Relaxed structures from a DFT study of Sn on W's site at the 1/2⟨111⟩ 71° mixed dislocation in W (Im-3m)

They can include metastable forms and reference structures, such as a clean host or a free molecule. Learned potentials proposed many of the starting structures, and made any amorphous part.

The defect in the dipole's cell (SnW608), relaxed in PBEsol with the first 420 atoms held:
609
Lattice="37.532 0 -0.4553 1.2473 31.2353 0.4388 0 0 8.1959" pbc="T T T"
W 36.922 8.81 -0.157
W 33.022 10.916 -0.154
W 36.726 13.341 -0.213
W 33.29 2.059 -0.055
W 29.279 4.149 -0.1
W 21.42 4.219 -0.142
W 37.208 4.397 -0.07
W 25.363 6.362 -0.116
W 33.159 6.452 -0.11
W 17.566 6.561 -0.118
W 29.231 8.595 -0.12
W 21.526 8.669 -0.101
W 25.385 10.83 -0.106
W 17.797 11.057 -0.054
W 29.192 13.066 -0.135
W 21.614 13.177 -0.065
W 37.399 0.061 0.01
W 13.908 8.953 -0.039
W 6.756 9.249 0.12
W 10.371 11.446 0.058
W 6.653 13.708 0.131
W 2.994 11.273 0.212
W 3.523 6.744 0.343
W 3.838 2.419 0.469
W 7.911 0.322 0.568
W 7.907 4.784 0.565
W 15.943 0.062 0.672
W 11.978 2.424 0.666
W 35.546 11.012 0.735
W 35.432 15.554 0.689
W 24.043 4.155 0.781
W 31.907 4.207 0.823
W 16.131 4.413 0.751
W 27.957 6.356 0.797
W 20.171 6.474 0.792
W 35.771 6.537 0.798
W 12.288 6.76 0.789
W 24.091 8.611 0.802
W 31.803 8.641 0.783
W 16.423 8.842 0.838
W 27.934 10.818 0.79
W 20.313 10.959 0.836
W 24.13 13.098 0.822
W 31.718 13.124 0.751
W 35.968 2.169 0.872
W 12.826 11.303 0.92
W 16.62 13.393 0.892
W 16.709 17.959 0.935
W 9.076 9.259 1.008
W 9.16 13.718 0.997
W 12.926 15.843 0.955
W 9.161 18.182 1.005
W 5.337 20.39 1.029
W 12.977 20.359 0.983
W 1.452 22.523 1.033
W 9.16 22.655 1.008
W 13.052 24.835 1.013
W 5.264 24.85 1.003
W 1.271 26.945 0.972
W 9.16 27.111 1.008
W 5.193 29.272 0.968
W 13.122 29.267 1.047
W 5.451 11.428 1.072
W 1.678 13.475 1.123
W 5.385 15.907 1.051
W 1.591 18.018 1.079
W 1.912 8.925 1.174
W 2.36 4.516 1.311
W 6.277 6.861 1.318
W 2.561 0.18 1.399
W 6.558 2.53 1.437
W 37.383 29.07 1.386
W 10.575 0.283 1.526
W 37.806 20.226 1.523
W 37.581 24.701 1.46
W 14.682 2.297 1.61
W 10.719 4.663 1.593
W 34.229 13.221 1.635
W 37.92 15.684 1.569
W 26.66 4.128 1.707
W 18.784 4.309 1.671
W 34.549 4.293 1.742
W 22.768 6.404 1.702
W 30.556 6.389 1.712
W 14.949 6.658 1.708
W 26.66 8.584 1.707
W 18.968 8.748 1.732
W 34.368 8.715 1.682
W 30.483 10.849 1.685
W 22.843 10.88 1.731
W 26.659 13.057 1.709
W 11.452 9.096 1.848
W 15.3 11.17 1.795
W 19.111 13.28 1.779
W 15.421 15.735 1.838
W 7.911 11.514 1.931
W 11.654 13.638 1.864
W 7.902 15.95 1.929
W 11.69 18.141 1.892
W 15.507 20.279 1.878
W 7.886 20.421 1.924
W 4.017 22.598 1.932
W 11.729 22.629 1.912
W 7.863 24.883 1.917
W 3.912 27.032 1.891
W 11.777 27.084 1.933
W 7.839 29.327 1.903
W 4.376 9.074 2.019
W 4.16 13.613 1.998
W 4.102 18.114 1.963
W 15.78 29.173 1.978
W 0.517 11.131 2.072
W 0.861 6.637 2.158
W 35.952 31.177 2.249
W 5.245 0.282 2.342
W 1.129 2.289 2.257
W 5.096 4.655 2.27
W 9.261 2.533 2.429
W 13.256 0.18 2.469
W 17.369 2.176 2.541
W 9.531 6.867 2.54
W 36.726 13.341 2.519
W 32.94 15.429 2.542
W 36.627 17.897 2.471
W 29.279 4.149 2.632
W 21.42 4.219 2.59
W 13.451 4.529 2.555
W 25.363 6.362 2.616
W 33.159 6.452 2.622
W 17.566 6.561 2.614
W 29.231 8.595 2.612
W 21.526 8.669 2.631
W 36.922 8.81 2.575
W 25.385 10.83 2.626
W 33.022 10.916 2.578
W 29.192 13.066 2.597
W 37.399 0.061 2.742
W 33.29 2.059 2.677
W 37.208 4.397 2.662
W 13.908 8.953 2.693
W 17.797 11.057 2.678
W 21.614 13.177 2.667
W 14.137 13.515 2.74
W 17.91 15.619 2.723
W 10.371 11.446 2.79
W 10.42 15.925 2.807
W 14.206 18.062 2.78
W 6.628 18.173 2.849
W 10.435 20.409 2.82
W 6.588 22.644 2.835
W 14.294 22.57 2.815
W 2.66 24.786 2.824
W 10.456 24.877 2.831
W 6.541 27.09 2.815
W 2.529 29.18 2.769
W 10.478 29.326 2.844
W 6.756 9.249 2.852
W 2.994 11.273 2.944
W 6.653 13.708 2.863
W 2.88 15.809 2.904
W 2.798 20.323 2.869
W 14.401 27.02 2.856
W 3.523 6.744 3.075
W 3.838 2.419 3.201
W 7.911 0.322 3.3
W 7.907 4.784 3.297
W 15.943 0.062 3.404
W 11.978 2.424 3.398
W 35.432 15.554 3.421
W 24.043 4.155 3.513
W 16.131 4.413 3.483
W 27.957 6.356 3.529
W 20.171 6.474 3.524
W 35.771 6.537 3.53
W 12.288 6.76 3.521
W 24.091 8.611 3.534
W 31.803 8.641 3.515
W 27.934 10.818 3.522
W 35.546 11.012 3.467
W 31.718 13.124 3.483
W 35.968 2.169 3.604
W 31.907 4.207 3.555
W 16.423 8.842 3.57
W 20.313 10.959 3.568
W 24.13 13.098 3.554
W 16.62 13.393 3.624
W 9.076 9.259 3.741
W 12.826 11.303 3.652
W 9.16 13.718 3.729
W 12.926 15.843 3.687
W 16.709 17.959 3.667
W 9.161 18.182 3.737
W 12.977 20.359 3.715
W 9.16 22.655 3.74
W 13.052 24.835 3.745
W 5.264 24.85 3.735
W 1.271 26.945 3.704
W 9.16 27.111 3.74
W 5.193 29.272 3.7
W 5.451 11.428 3.804
W 5.385 15.907 3.783
W 1.591 18.018 3.811
W 5.337 20.39 3.761
W 1.452 22.523 3.765
W 13.122 29.267 3.779
W 1.912 8.925 3.906
W 1.678 13.475 3.855
W 2.36 4.516 4.043
W 6.277 6.861 4.05
W 2.561 0.18 4.131
W 37.383 29.07 4.118
W 6.558 2.53 4.169
W 37.581 24.701 4.192
W 10.576 0.283 4.258
W 14.682 2.297 4.342
W 10.719 4.663 4.325
W 37.92 15.684 4.301
W 37.806 20.226 4.255
W 26.66 4.128 4.439
W 18.784 4.309 4.403
W 22.768 6.404 4.434
W 30.556 6.389 4.444
W 14.949 6.658 4.44
W 26.66 8.584 4.439
W 34.368 8.715 4.414
W 30.483 10.849 4.417
W 26.659 13.057 4.441
W 34.229 13.221 4.367
W 34.549 4.293 4.474
W 18.968 8.748 4.464
W 22.843 10.88 4.463
W 15.3 11.17 4.526
W 19.111 13.28 4.511
W 11.452 9.096 4.58
W 11.655 13.638 4.596
W 15.421 15.735 4.57
W 11.69 18.141 4.624
W 15.507 20.279 4.61
W 11.729 22.629 4.644
W 7.863 24.883 4.649
W 3.912 27.032 4.623
W 7.839 29.327 4.635
W 7.911 11.514 4.663
W 4.16 13.613 4.73
W 7.902 15.95 4.661
W 4.102 18.114 4.695
W 7.886 20.421 4.656
W 4.017 22.598 4.664
W 11.777 27.084 4.665
W 15.78 29.173 4.71
W 4.376 9.074 4.751
W 0.517 11.131 4.804
W 0.861 6.637 4.89
W 1.129 2.289 4.989
W 5.096 4.655 5.002
W 35.952 31.177 4.981
W 5.245 0.282 5.074
W 13.256 0.18 5.201
W 9.261 2.533 5.161
W 36.627 17.897 5.203
W 17.369 2.176 5.273
W 21.42 4.219 5.322
W 13.451 4.529 5.287
W 25.363 6.362 5.348
W 17.566 6.561 5.346
W 9.53 6.866 5.272
W 29.231 8.595 5.344
W 36.922 8.81 5.307
W 33.022 10.916 5.31
W 29.192 13.066 5.329
W 36.726 13.341 5.251
W 32.94 15.429 5.274
W 33.29 2.059 5.409
W 29.279 4.149 5.364
W 37.207 4.397 5.394
W 33.159 6.452 5.354
W 21.526 8.669 5.363
W 13.908 8.953 5.425
W 25.385 10.83 5.358
W 17.797 11.057 5.41
W 21.614 13.177 5.399
W 37.399 0.061 5.474
W 10.371 11.446 5.522
W 14.137 13.515 5.472
W 17.91 15.619 5.455
W 10.42 15.925 5.539
W 14.206 18.062 5.511
W 14.294 22.57 5.547
W 6.541 27.09 5.547
W 2.529 29.18 5.501
W 6.756 9.249 5.584
W 6.653 13.708 5.595
W 2.88 15.809 5.636
W 6.628 18.173 5.581
W 2.798 20.323 5.601
W 10.435 20.409 5.552
W 6.588 22.644 5.567
W 2.66 24.786 5.556
W 10.456 24.877 5.563
W 14.401 27.02 5.588
W 10.478 29.326 5.576
W 2.994 11.273 5.676
W 3.523 6.744 5.807
W 3.838 2.419 5.933
W 7.911 0.322 6.032
W 7.907 4.784 6.029
W 15.943 0.062 6.136
W 11.978 2.424 6.13
W 24.043 4.155 6.245
W 16.131 4.413 6.215
W 31.803 8.641 6.246
W 35.546 11.012 6.199
W 31.718 13.124 6.215
W 35.432 15.554 6.153
W 35.968 2.169 6.336
W 31.907 4.207 6.287
W 27.957 6.356 6.261
W 20.171 6.474 6.256
W 35.771 6.537 6.262
W 12.288 6.76 6.253
W 24.091 8.611 6.266
W 16.423 8.842 6.302
W 27.934 10.818 6.254
W 20.313 10.959 6.3
W 24.13 13.098 6.286
W 12.826 11.303 6.384
W 16.62 13.393 6.356
W 12.926 15.843 6.419
W 16.709 17.959 6.399
W 12.977 20.359 6.447
W 1.271 26.945 6.436
W 5.193 29.272 6.432
W 9.076 9.26 6.472
W 5.451 11.428 6.536
W 9.16 13.718 6.46
W 5.385 15.907 6.515
W 1.591 18.018 6.543
W 9.161 18.182 6.469
W 5.337 20.39 6.493
W 1.452 22.523 6.497
W 9.16 22.655 6.472
W 13.052 24.835 6.477
W 5.264 24.85 6.467
W 9.16 27.111 6.472
W 13.122 29.267 6.511
W 1.912 8.925 6.638
W 1.678 13.475 6.587
W 2.36 4.516 6.775
W 6.277 6.861 6.782
W 2.561 0.18 6.863
W 6.558 2.53 6.901
W 37.581 24.701 6.924
W 37.383 29.07 6.85
W 10.575 0.283 6.99
W 37.92 15.684 7.033
W 37.806 20.226 6.987
W 14.682 2.297 7.074
W 18.784 4.309 7.135
W 10.719 4.663 7.057
W 34.368 8.715 7.146
W 30.483 10.849 7.149
W 34.229 13.221 7.099
W 26.66 4.128 7.171
W 34.549 4.293 7.206
W 22.768 6.404 7.166
W 30.556 6.389 7.176
W 14.949 6.658 7.172
W 26.66 8.584 7.171
W 18.968 8.748 7.196
W 22.843 10.88 7.195
W 26.659 13.057 7.173
W 19.111 13.28 7.243
W 11.452 9.096 7.312
W 15.3 11.17 7.259
W 11.654 13.638 7.328
W 15.421 15.735 7.302
W 15.507 20.279 7.342
W 7.911 11.514 7.395
W 7.902 15.95 7.393
W 4.102 18.114 7.427
W 11.69 18.141 7.356
W 7.886 20.421 7.388
W 4.017 22.598 7.396
W 11.729 22.629 7.376
W 7.863 24.883 7.381
W 3.912 27.032 7.355
W 11.777 27.084 7.397
W 15.78 29.173 7.442
W 7.839 29.327 7.367
W 4.376 9.074 7.483
W 0.517 11.131 7.536
W 4.16 13.613 7.462
W 0.861 6.637 7.622
W 1.129 2.289 7.721
W 5.096 4.655 7.734
W 35.952 31.177 7.713
W 5.245 0.282 7.806
W 13.256 0.18 7.933
W 9.261 2.532 7.893
W 36.627 17.897 7.935
W 17.369 2.176 8.005
W 13.451 4.529 8.019
W 9.531 6.866 8.004
W 32.94 15.429 8.006
W 14.137 13.515 8.204
W 17.91 15.619 8.187
W 14.206 18.062 8.244
W 2.529 29.18 8.234
W 10.42 15.925 8.271
W 6.628 18.173 8.313
W 2.798 20.323 8.333
W 10.435 20.409 8.284
W 6.588 22.644 8.299
W 14.294 22.57 8.279
W 2.66 24.786 8.288
W 10.456 24.877 8.295
W 14.401 27.02 8.32
W 6.541 27.09 8.279
W 10.478 29.326 8.308
W 2.88 15.809 8.368
W 25.342 1.912 -0.126
Sn 26.56 24.384 0.237
W 22.369 26.701 0.167
W 26.57 28.703 0.303
W 22.568 31.055 0.251
W 30.58 30.965 0.375
W 30.769 26.604 0.457
W 34.698 28.955 0.458
W 35.302 20.107 0.639
W 34.968 24.602 0.555
W 20.041 2.064 0.737
W 31.658 17.63 0.712
W 31.44 22.168 0.678
W 27.98 1.914 0.814
W 27.919 15.288 0.783
W 24.162 17.593 0.846
W 27.9 19.728 0.78
W 20.398 15.5 0.874
W 20.511 20.06 0.918
W 24.322 22.112 0.857
W 16.848 22.491 0.981
W 20.858 24.576 1.014
W 17.036 26.931 1.044
W 21.142 28.939 1.109
W 25.081 26.594 1.172
W 25.249 30.951 1.195
W 29.29 28.728 1.294
W 33.264 31.065 1.317
W 29.65 24.377 1.421
W 33.476 26.729 1.406
W 33.908 22.314 1.533
W 34.141 17.764 1.589
W 30.362 19.818 1.635
W 22.7 1.97 1.67
W 30.628 1.971 1.748
W 30.436 15.333 1.661
W 26.659 17.519 1.711
W 26.712 21.986 1.693
W 22.894 15.391 1.756
W 19.197 17.842 1.82
W 22.987 19.93 1.787
W 19.387 22.393 1.876
W 23.513 24.467 1.932
W 15.649 24.766 1.923
W 19.689 26.825 1.967
W 19.879 31.177 2.044
W 23.843 28.813 2.06
W 27.954 26.464 2.18
W 27.913 30.916 2.155
W 36.15 26.843 2.33
W 31.996 28.834 2.253
W 36.431 22.427 2.414
W 32.319 24.499 2.369
W 32.821 19.969 2.497
W 25.342 1.911 2.606
W 25.401 15.311 2.637
W 29.166 17.533 2.577
W 25.443 19.78 2.649
W 29.047 22.007 2.578
W 21.678 17.716 2.703
W 18.018 20.18 2.768
W 21.889 22.276 2.756
W 18.25 24.679 2.833
W 22.366 26.702 2.903
W 18.454 29.062 2.908
W 26.284 24.38 2.995
W 26.572 28.701 3.036
W 22.567 31.056 2.984
W 30.582 30.967 3.109
W 30.754 26.602 3.192
W 34.697 28.954 3.19
W 34.968 24.602 3.288
W 31.659 17.63 3.445
W 35.302 20.107 3.371
W 31.436 22.172 3.41
W 27.98 1.915 3.544
W 20.042 2.063 3.47
W 27.919 15.289 3.515
W 27.902 19.73 3.503
W 20.398 15.5 3.606
W 24.161 17.592 3.575
W 20.512 20.062 3.647
W 24.343 22.13 3.585
W 16.848 22.491 3.714
W 20.867 24.577 3.741
W 17.036 26.932 3.776
W 21.142 28.941 3.84
W 25.096 26.578 3.886
W 25.247 30.951 3.927
W 29.272 28.709 4.018
W 33.266 31.067 4.049
W 29.608 24.378 4.144
W 33.474 26.728 4.136
W 34.141 17.765 4.321
W 33.908 22.314 4.264
W 22.701 1.97 4.403
W 30.436 15.332 4.393
W 26.661 17.516 4.443
W 30.361 19.822 4.367
W 26.716 21.944 4.427
W 30.628 1.971 4.481
W 22.893 15.39 4.488
W 22.984 19.923 4.518
W 19.197 17.842 4.553
W 19.383 22.395 4.607
W 23.519 24.468 4.672
W 15.649 24.766 4.655
W 19.689 26.823 4.7
W 23.853 28.8 4.798
W 19.878 31.176 4.777
W 27.942 26.444 4.898
W 27.915 30.914 4.887
W 31.996 28.835 4.984
W 36.431 22.426 5.146
W 32.32 24.497 5.102
W 36.15 26.843 5.062
W 32.822 19.969 5.228
W 25.343 1.911 5.338
W 29.166 17.533 5.309
W 29.045 22.008 5.318
W 25.4 15.311 5.368
W 21.678 17.713 5.434
W 25.437 19.776 5.378
W 18.019 20.18 5.499
W 21.89 22.273 5.478
W 26.28 24.328 5.621
W 18.249 24.679 5.564
W 22.37 26.707 5.631
W 18.453 29.062 5.639
W 22.568 31.055 5.714
W 26.568 28.702 5.762
W 30.584 30.971 5.836
W 30.765 26.599 5.913
W 34.698 28.955 5.921
W 34.969 24.602 6.018
W 35.302 20.107 6.103
W 31.44 22.169 6.14
W 20.042 2.064 6.202
W 27.919 15.288 6.247
W 31.659 17.63 6.176
W 27.902 19.722 6.238
W 27.981 1.916 6.277
W 20.398 15.501 6.338
W 24.162 17.59 6.308
W 24.324 22.113 6.316
W 20.51 20.059 6.379
W 16.848 22.491 6.446
W 20.869 24.578 6.476
W 17.035 26.932 6.508
W 25.117 26.539 6.621
W 21.143 28.939 6.572
W 29.289 28.728 6.747
W 25.249 30.95 6.66
W 33.266 31.067 6.782
W 29.632 24.378 6.876
W 33.477 26.729 6.869
W 33.909 22.313 6.996
W 22.7 1.969 7.134
W 30.435 15.333 7.125
W 34.141 17.765 7.053
W 30.36 19.821 7.1
W 30.629 1.972 7.213
W 22.893 15.39 7.221
W 26.659 17.518 7.176
W 26.698 21.955 7.153
W 19.197 17.841 7.285
W 22.979 19.914 7.25
W 19.386 22.393 7.338
W 23.489 24.452 7.389
W 15.648 24.766 7.387
W 19.691 26.825 7.431
W 23.848 28.808 7.52
W 19.88 31.176 7.509
W 28.042 26.548 7.602
W 27.913 30.918 7.618
W 31.998 28.834 7.714
W 32.329 24.496 7.831
W 36.15 26.843 7.794
W 36.431 22.427 7.878
W 29.165 17.534 8.041
W 32.821 19.968 7.961
W 29.054 21.99 8.039
W 25.401 15.311 8.101
W 25.439 19.78 8.108
W 21.68 17.715 8.168
W 18.019 20.18 8.231
W 21.885 22.268 8.212
W 18.252 24.678 8.295
W 18.453 29.063 8.371
